Relaxed surfaces of Ta4CoNi (I422)

Miller indices refer to the conventional cell with roughly a = 6.1 Å, c = 4.9 Å. A slab's termination, or an adsorbate's site, needn't be the most stable one. Unless it was free, the lattice is the bulk crystal's, which may come from another functional.

A (211) slab (4 Co, 4 Ni and 16 Ta atoms), relaxed in RPBE with the first 12 atoms held:
24
Lattice="5.0438 0 0 1.3973 7.8223 0 0 0 23.3825" pbc="T T F"
Ni 2.664 6.026 6.23
Ta 5.15 2.51 6.593
Ta 2.501 0.428 6.86
Ta 5.163 5.532 6.892
Co 4.99 0.034 7.258
Ta 2.545 3.602 7.263
Ni 3.828 1.785 8.624
Ta 2.695 6.017 8.842
Ta 5.135 4.014 9.18
Ta 1.306 1.34 9.279
Ta 5.143 7.159 9.617
Co 2.613 3.569 9.835
Ni 1.385 5.356 11.035
Ta 3.895 1.76 11.278
Ta 2.727 7.588 11.592
Ta 3.901 4.882 11.675
Ta 1.329 2.881 12.079
Co 5.236 7.151 12.28
Ni 2.65 1.095 13.63
Ta 1.446 5.306 13.629
Ta 5.157 0.651 14.001
Ta 3.965 3.395 13.985
Ta 3.906 6.381 14.243
Co 1.324 2.919 14.616

A (211) slab with O added as an adsorbate (8 Co, 8 Ni, 1 O and 32 Ta atoms), relaxed in RPBE with the first 24 atoms held:
49
Lattice="-3.6465 7.8223 0 -10.0876 0 0 0 0 23.3825" pbc="T T F"
Co -8.762 2.92 6.28
Co -3.718 2.92 6.28
Ta -11.223 6.396 6.631
Ta -6.179 6.396 6.631
Ta -9.975 0.663 6.886
Ta -4.931 0.663 6.886
Ta -11.162 3.403 6.893
Ta -6.119 3.403 6.893
Ta -8.639 5.313 7.245
Ta -3.595 5.313 7.245
Ni -7.438 1.105 7.275
Ni -2.394 1.105 7.275
Co -9.906 7.138 8.624
Co -4.862 7.138 8.624
Ta -8.772 2.906 8.842
Ta -3.729 2.906 8.842
Ta -11.212 4.909 9.18
Ta -6.168 4.909 9.18
Ta -12.428 7.583 9.279
Ta -7.384 7.583 9.279
Ta -6.177 1.764 9.617
Ta -1.133 1.764 9.617
Ni -8.69 5.354 9.835
Ni -3.646 5.354 9.835
Co -7.458 3.576 11.026
Co -2.414 3.583 11.054
Ta -9.985 7.156 11.273
Ta -4.943 7.166 11.275
Ta -8.799 1.325 11.593
Ta -3.746 1.345 11.591
Ta -9.979 4.025 11.687
Ta -4.943 4.031 11.698
Ta -12.465 6.047 12.109
Ta -7.408 6.058 12.069
Ni -6.261 1.766 12.234
Ni -1.219 1.779 12.242
Co -5.109 0.036 13.639
Co -0.078 0.036 13.646
Ta -7.531 3.607 13.57
Ta -2.433 3.643 13.656
Ta -7.57 0.433 14.019
Ta -2.552 0.465 14.018
Ta -9.948 5.52 14.001
Ta -4.919 5.533 14.027
Ta -9.963 2.515 14.27
Ta -4.953 2.485 14.307
Ni -7.405 6.037 14.636
Ni -12.394 6.139 14.727
O -3.958 4.065 15.132

A (211) slab with O added as an adsorbate (8 Co, 8 Ni, 1 O and 32 Ta atoms), relaxed in RPBE with the first 24 atoms held:
49
Lattice="-3.6465 7.8223 0 -10.0876 0 0 0 0 23.3825" pbc="T T F"
Ni -12.467 6.026 6.23
Ni -7.424 6.026 6.23
Ta -9.981 2.51 6.593
Ta -4.938 2.51 6.593
Ta -7.587 0.428 6.86
Ta -2.543 0.428 6.86
Ta -9.968 5.532 6.892
Ta -4.924 5.532 6.892
Co -5.098 0.034 7.258
Co -0.054 0.034 7.258
Ta -7.543 3.602 7.263
Ta -2.499 3.602 7.263
Ni -6.259 1.785 8.624
Ni -1.215 1.785 8.624
Ta -12.436 6.017 8.842
Ta -7.393 6.017 8.842
Ta -9.997 4.014 9.18
Ta -4.953 4.014 9.18
Ta -8.781 1.34 9.279
Ta -3.737 1.34 9.279
Ta -9.988 7.159 9.617
Ta -4.944 7.159 9.617
Co -7.475 3.569 9.835
Co -2.431 3.569 9.835
Ni -3.658 5.356 11.027
Ni -8.701 5.349 11.053
Ta -6.195 1.76 11.277
Ta -1.154 1.762 11.275
Ta -12.4 7.595 11.599
Ta -7.358 7.572 11.584
Ta -11.234 4.886 11.672
Ta -6.176 4.88 11.689
Ta -8.762 2.88 12.09
Ta -3.724 2.876 12.068
Co -9.894 7.149 12.273
Co -4.85 7.155 12.266
Ni -7.407 1.121 13.635
Ni -2.39 1.1 13.619
Ta -3.606 5.304 13.603
Ta -8.692 5.265 13.668
Ta -4.916 0.611 13.998
Ta -9.979 0.675 14.007
Ta -11.204 3.406 13.986
Ta -6.096 3.418 14.037
Ta -11.239 6.405 14.232
Ta -6.168 6.412 14.276
Co -3.732 2.894 14.602
Co -8.851 2.825 14.669
O -7.167 4.811 15.123
